Relaxed surfaces of CuNi2Ba2 (P-3m1)

Miller indices refer to the conventional cell with roughly a = 4.2 Å, c = 9.1 Å. A slab's termination, or an adsorbate's site, needn't be the most stable one. Unless it was free, the lattice is the bulk crystal's, which may come from another functional.

A (0001) slab (4 Ba, 2 Cu and 4 Ni atoms), relaxed in r2SCAN:
10
Lattice="4.2186 0 0 -2.1093 3.6535 0 0 0 29.9749" pbc="T T F"
Ba 2.109 1.218 7.914
Ni 0 2.436 10.08
Cu 0 0 10.356
Ni 2.109 1.218 10.631
Ba 0 2.436 12.841
Ba 2.109 1.218 17.134
Ni 0 2.436 19.344
Cu 0 0 19.618
Ni 2.109 1.218 19.895
Ba 0 2.436 22.061
